Relaxed structures from a DFT study of the gas-phase reaction NH3 + cyclo[CH2SiH2CH2SiH2] → CH3SiH2CH2SiH2NH2; second reactant: a molecular model of a carbosilane ring of two Si, surface modeled: a low-k organosilicate

They can include metastable forms and fragments. Learned potentials proposed many of the starting structures.

A free molecule (2 C, 11 H, 1 N and 2 Si atoms, singlet), relaxed in ωB97X-D3(BJ):
16
pbc="F F F"
C 0.334 -1.593 -1.304
H 0.688 -2.63 -1.414
H 1.204 -0.922 -1.36
H -0.331 -1.368 -2.153
Si -0.56 -1.361 0.321
H -1.668 -2.356 0.426
H 0.364 -1.622 1.46
C -1.259 0.369 0.479
H -2.124 0.479 -0.196
H -1.635 0.518 1.505
Si -0.018 1.694 0.066
H 0.209 1.777 -1.403
H -0.546 3.026 0.495
N 1.494 1.263 0.781
H 2.326 1.789 0.561
H 1.521 0.938 1.736
